Relaxed structures: Pmn21 Ag3PS4(010) on Pmn21 Cu3PSe4(010)

1 cell of Ag3PS4(010) on 1 of Cu3PSe4(010), with [001] along [001]; the film is strained by +1.1% and −2.0% in the plane and +0.7% along its normal. The learned potential PET-MAD placed the film on the substrate, for up to three pairs of terminations. DFT then relaxed up to 6 Å on each side of the interface, with the rest of the substrate held and the rest of the film rigid, and the same atoms of each slab alone.

The interface (24 Ag, 24 Cu, 16 P, 32 S and 32 Se atoms), relaxed in r2SCAN+rVV10:
128
Lattice="6.3565 0 0 0 7.6379 0 0 0 67.2" pbc="T T F"
Se 5.695 2.011 7.456
Se 5.686 5.642 7.464
Cu 3.594 1.846 8.384
Se 2.315 3.816 8.356
Cu 3.582 5.785 8.385
P 0.046 3.826 8.591
Cu 6.117 0.007 8.748
Se 2.298 -0.001 8.949
Cu 3.202 3.82 10.608
Se 5.607 3.821 10.728
P 3.193 0.001 11.008
Se 5.462 -0.001 11.042
Cu 0.087 1.963 11.937
Cu 0.087 5.675 11.942
Se 2.456 1.857 12.03
Se 2.456 5.781 12.03
Se 5.634 1.962 14.188
Se 5.634 5.676 14.188
Cu 3.27 1.874 14.288
Cu 3.27 5.764 14.288
Se 2.288 3.819 15.233
P 0.021 3.819 15.279
Cu 0.001 0 15.412
Se 2.4 0 15.471
Cu 3.18 3.819 17.445
Se 5.578 3.819 17.386
P 3.2 0 17.579
Se 5.466 0 17.624
Cu 0.092 1.945 18.57
Cu 0.092 5.693 18.57
Se 2.456 1.857 18.669
Se 2.456 5.781 18.669
Se 5.634 1.962 20.827
Se 5.634 5.676 20.827
Cu 3.27 1.874 20.927
Cu 3.27 5.764 20.927
P 0.021 3.819 21.918
Se 2.288 3.819 21.872
Cu 0.001 0 22.051
Se 2.4 0 22.11
Se 5.578 3.819 24.025
Cu 3.18 3.819 24.084
P 3.2 0 24.218
Se 5.466 0 24.263
Cu 0.092 1.945 25.209
Cu 0.092 5.693 25.209
Se 2.456 1.857 25.308
Se 2.456 5.781 25.308
Se 5.645 1.948 27.466
Se 5.644 5.681 27.466
Cu 3.279 1.879 27.556
Cu 3.279 5.752 27.556
P 0.033 3.814 28.546
Se 2.305 3.815 28.514
Cu 0.017 7.633 28.695
Se 2.415 7.634 28.721
Se 5.585 3.812 30.647
Cu 3.188 3.812 30.73
P 3.207 7.632 30.83
Se 5.484 7.63 30.913
Se 2.468 1.836 31.919
Cu 0.099 1.947 31.85
Cu 0.098 5.676 31.852
Se 2.467 5.79 31.917
S 5.737 2.122 33.998
S 5.737 5.497 33.999
Ag 3.313 1.575 34.449
Ag 3.312 6.042 34.447
P 0.001 3.809 35.051
S 2.042 3.809 35.136
Ag 5.906 7.628 35.344
S 2.198 7.627 36.002
S 5.377 3.81 36.868
Ag 2.724 3.806 37.576
P 3.138 7.626 37.832
S 5.186 7.628 37.783
Ag 0.077 2.22 38.477
Ag 0.079 5.401 38.477
S 2.517 1.665 38.877
S 2.521 5.948 38.877
S 5.698 2.129 40.972
S 5.695 5.484 40.972
Ag 3.279 1.6 41.338
Ag 3.282 6.02 41.339
S 1.996 3.809 42.046
P 6.314 3.807 42.008
Ag 6.01 7.625 42.312
S 2.228 7.627 42.901
S 5.409 3.811 43.853
Ag 2.833 3.807 44.439
P 3.136 7.626 44.745
S 5.175 7.628 44.706
Ag 0.101 2.197 45.412
Ag 0.103 5.421 45.419
S 2.517 1.665 45.78
S 2.521 5.948 45.781
S 5.698 2.129 47.876
S 5.695 5.484 47.875
Ag 3.279 1.6 48.241
Ag 3.282 6.02 48.243
S 1.996 3.809 48.95
P 6.314 3.807 48.911
Ag 6.01 7.625 49.215
S 2.228 7.627 49.805
S 5.409 3.811 50.757
Ag 2.833 3.807 51.343
P 3.136 7.626 51.649
S 5.175 7.628 51.609
Ag 0.101 2.197 52.316
Ag 0.103 5.421 52.323
S 2.517 1.665 52.684
S 2.521 5.948 52.684
S 5.698 2.129 54.78
S 5.695 5.484 54.779
Ag 3.266 1.56 55.192
Ag 3.264 6.058 55.195
S 2.014 3.805 55.848
P 6.325 3.806 55.798
Ag 5.897 7.622 56.192
S 2.212 7.629 56.816
S 5.383 3.807 57.64
Ag 2.765 3.814 58.311
S 5.178 7.625 58.638
Ag 0.361 2.066 58.737
Ag 0.362 5.544 58.746
P 3.128 7.631 58.693
S 2.549 1.663 59.745
S 2.548 5.963 59.748

The strained slab of Pmn21 Ag3PS4(010) alone (24 Ag, 8 P and 32 S atoms), relaxed in r2SCAN+rVV10:
64
Lattice="6.3565 0 0 0 7.6379 0 0 0 40.32" pbc="T T F"
S 5.757 2.128 7.256
S 5.759 5.484 7.256
Ag 3.554 1.74 8.246
Ag 3.554 5.864 8.249
P 6.319 3.806 8.309
S 2.021 3.802 8.384
Ag 5.95 7.625 8.66
S 2.209 7.622 9.347
S 5.404 3.806 10.188
Ag 2.73 3.804 10.838
S 5.196 7.624 11.132
P 3.148 7.623 11.187
Ag 0.084 2.223 11.808
Ag 0.087 5.387 11.81
S 2.525 1.662 12.212
S 2.528 5.945 12.212
S 5.705 2.126 14.307
S 5.702 5.481 14.307
Ag 3.286 1.597 14.673
Ag 3.289 6.017 14.674
P 6.321 3.804 15.343
S 2.003 3.806 15.381
Ag 6.017 7.622 15.646
S 2.235 7.624 16.236
S 5.417 3.808 17.188
Ag 2.84 3.804 17.774
S 5.182 7.625 18.041
P 3.143 7.623 18.08
Ag 0.108 2.194 18.747
Ag 0.11 5.418 18.755
S 2.525 1.662 19.115
S 2.528 5.945 19.116
S 5.705 2.126 21.211
S 5.702 5.481 21.21
Ag 3.286 1.597 21.576
Ag 3.289 6.017 21.578
P 6.321 3.804 22.246
S 2.003 3.806 22.285
Ag 6.017 7.622 22.55
S 2.235 7.624 23.14
S 5.417 3.808 24.091
Ag 2.84 3.804 24.677
S 5.182 7.625 24.944
P 3.143 7.623 24.984
Ag 0.108 2.194 25.651
Ag 0.11 5.418 25.658
S 2.525 1.662 26.019
S 2.528 5.945 26.019
S 5.705 2.126 28.115
S 5.702 5.481 28.114
Ag 3.273 1.556 28.527
Ag 3.271 6.055 28.53
P 6.332 3.803 29.133
S 2.021 3.802 29.183
Ag 5.904 7.619 29.527
S 2.219 7.626 30.151
S 5.39 3.804 30.975
Ag 2.772 3.811 31.646
P 3.135 7.628 32.028
S 5.185 7.622 31.973
Ag 0.369 2.063 32.072
Ag 0.369 5.541 32.081
S 2.556 1.66 33.08
S 2.556 5.96 33.083
